Relaxed structures: Ti2Al

One point defect at a time was put into Ti2Al: Ti-on-Al antisite; Ti vacancy (14-fold site); Ti vacancy (11-fold site). The perfect cell has 36 atoms. Its lattice was held, and the atoms relaxed.

Ti2Al (P63/mmc), relaxed in r2SCAN:
{"group": "P6_3/mmc", "cell": {"a": 4.543, "c": 5.523}, "sites": [["Al", "2c", "1/3", "2/3", 0.25], ["Ti", "2a", 0, 0, 0], ["Ti", "2d", "1/3", "2/3", 0.75]]}

Ti2Al (P63/mmc), relaxed in PBEsol:
{"group": "P6_3/mmc", "cell": {"a": 4.518, "c": 5.463}, "sites": [["Al", "2c", "1/3", "2/3", 0.25], ["Ti", "2a", 0, 0, 0], ["Ti", "2d", "1/3", "2/3", 0.75]]}

Ti2Al (P63/mmc), relaxed in r2SCAN+rVV10:
{"group": "P6_3/mmc", "cell": {"a": 4.534, "c": 5.512}, "sites": [["Al", "2c", "1/3", "2/3", 0.25], ["Ti", "2a", 0, 0, 0], ["Ti", "2d", "1/3", "2/3", 0.75]]}

A neutral Ti-on-Al antisite in Ti2Al (P63/mmc), 36-atom cell, relaxed in r2SCAN:
{"group": "P-62m", "cell": {"a": 7.869, "c": 11.047}, "sites": [["Al", "1a", 0, 0, 0], ["Al", "2c", "1/3", "2/3", 0], ["Al", "2d", "1/3", "2/3", 0.5], ["Al", "6i", 0, 0.332, 0.2501], ["Ti", "1b", 0, 0, 0.5], ["Ti", "2e", 0, 0, 0.2474], ["Ti", "3f", 0, 0.333, 0], ["Ti", "3g", 0, 0.3288, 0.5], ["Ti", "4h", "1/3", "2/3", 0.2481], ["Ti", "6i", 0, 0.6616, 0.3739], ["Ti", "6i", 0, 0.6659, 0.1249]]}

A neutral Ti-on-Al antisite in Ti2Al (P63/mmc), 36-atom cell, relaxed in PBEsol:
{"group": "P-62m", "cell": {"a": 7.825, "c": 10.926}, "sites": [["Al", "1a", 0, 0, 0], ["Al", "2c", "1/3", "2/3", 0], ["Al", "2d", "1/3", "2/3", 0.5], ["Al", "6i", 0, 0.332, 0.2499], ["Ti", "1b", 0, 0, 0.5], ["Ti", "2e", 0, 0, 0.248], ["Ti", "3f", 0, 0.3332, 0], ["Ti", "3g", 0, 0.3275, 0.5], ["Ti", "4h", "1/3", "2/3", 0.248], ["Ti", "6i", 0, 0.6609, 0.3736], ["Ti", "6i", 0, 0.6659, 0.125]]}

A neutral Ti-on-Al antisite in Ti2Al (P63/mmc), 36-atom cell, relaxed in r2SCAN+rVV10:
{"group": "P-62m", "cell": {"a": 7.852, "c": 11.025}, "sites": [["Al", "1b", 0, 0, 0.5], ["Al", "2c", "1/3", "2/3", 0], ["Al", "2d", "1/3", "2/3", 0.5], ["Al", "6i", 0, 0.668, 0.2499], ["Ti", "1a", 0, 0, 0], ["Ti", "2e", 0, 0, 0.2526], ["Ti", "3f", 0, 0.6714, 0], ["Ti", "3g", 0, 0.667, 0.5], ["Ti", "4h", "1/3", "2/3", 0.2519], ["Ti", "6i", 0, 0.3341, 0.375], ["Ti", "6i", 0, 0.3384, 0.1262]]}

A neutral Ti vacancy (14-fold site) in Ti2Al (P63/mmc), 36-atom cell, relaxed in r2SCAN:
{"group": "P-31m", "cell": {"a": 7.869, "c": 11.047}, "sites": [["Al", "6k", 0, 0.337, 0.6299], ["Al", "6k", 0, 0.3627, 0.1295], ["Ti", "1b", 0, 0, 0.5], ["Ti", "2c", "1/3", "2/3", 0], ["Ti", "2d", "1/3", "2/3", 0.5], ["Ti", "2e", 0, 0, 0.2589], ["Ti", "4h", "1/3", "2/3", 0.2488], ["Ti", "6k", 0, 0.2998, 0.8853], ["Ti", "6k", 0, 0.3297, 0.3779]]}

A neutral Ti vacancy (14-fold site) in Ti2Al (P63/mmc), 36-atom cell, relaxed in PBEsol:
{"group": "P-31m", "cell": {"a": 7.825, "c": 10.926}, "sites": [["Al", "6k", 0, 0.3369, 0.6305], ["Al", "6k", 0, 0.3651, 0.1296], ["Ti", "1b", 0, 0, 0.5], ["Ti", "2c", "1/3", "2/3", 0], ["Ti", "2d", "1/3", "2/3", 0.5], ["Ti", "2e", 0, 0, 0.258], ["Ti", "4h", "1/3", "2/3", 0.2485], ["Ti", "6k", 0, 0.2959, 0.886], ["Ti", "6k", 0, 0.3295, 0.3783]]}

A neutral Ti vacancy (14-fold site) in Ti2Al (P63/mmc), 36-atom cell, relaxed in r2SCAN+rVV10:
{"group": "P-31m", "cell": {"a": 7.852, "c": 11.025}, "sites": [["Al", "6k", 0, 0.3372, 0.63], ["Al", "6k", 0, 0.3631, 0.1296], ["Ti", "1b", 0, 0, 0.5], ["Ti", "2c", "1/3", "2/3", 0], ["Ti", "2d", "1/3", "2/3", 0.5], ["Ti", "2e", 0, 0, 0.2587], ["Ti", "4h", "1/3", "2/3", 0.2488], ["Ti", "6k", 0, 0.2991, 0.8855], ["Ti", "6k", 0, 0.3297, 0.3781]]}

A neutral Ti vacancy (11-fold site) in Ti2Al (P63/mmc), 36-atom cell, relaxed in r2SCAN:
{"group": "P-62m", "cell": {"a": 7.869, "c": 11.047}, "sites": [["Al", "2e", 0, 0, 0.2808], ["Al", "3f", 0, 0.3337, 0], ["Al", "3g", 0, 0.2981, 0.5], ["Al", "4h", "1/3", "2/3", 0.2472], ["Ti", "1a", 0, 0, 0], ["Ti", "2c", "1/3", "2/3", 0], ["Ti", "2d", "1/3", "2/3", 0.5], ["Ti", "6i", 0, 0.3339, 0.2467], ["Ti", "6i", 0, 0.6532, 0.3706], ["Ti", "6i", 0, 0.6725, 0.1293]]}

A neutral Ti vacancy (11-fold site) in Ti2Al (P63/mmc), 36-atom cell, relaxed in PBEsol:
{"group": "P-62m", "cell": {"a": 7.825, "c": 10.926}, "sites": [["Al", "2e", 0, 0, 0.288], ["Al", "3f", 0, 0.3344, 0], ["Al", "3g", 0, 0.2915, 0.5], ["Al", "4h", "1/3", "2/3", 0.2467], ["Ti", "1a", 0, 0, 0], ["Ti", "2c", "1/3", "2/3", 0], ["Ti", "2d", "1/3", "2/3", 0.5], ["Ti", "6i", 0, 0.3333, 0.2471], ["Ti", "6i", 0, 0.6498, 0.3706], ["Ti", "6i", 0, 0.6755, 0.1298]]}

A neutral Ti vacancy (11-fold site) in Ti2Al (P63/mmc), 36-atom cell, relaxed in r2SCAN+rVV10:
{"group": "P-62m", "cell": {"a": 7.852, "c": 11.025}, "sites": [["Al", "2e", 0, 0, 0.2179], ["Al", "3f", 0, 0.7033, 0], ["Al", "3g", 0, 0.6663, 0.5], ["Al", "4h", "1/3", "2/3", 0.2529], ["Ti", "1b", 0, 0, 0.5], ["Ti", "2c", "1/3", "2/3", 0], ["Ti", "2d", "1/3", "2/3", 0.5], ["Ti", "6i", 0, 0.3272, 0.3707], ["Ti", "6i", 0, 0.3474, 0.1293], ["Ti", "6i", 0, 0.6662, 0.2534]]}
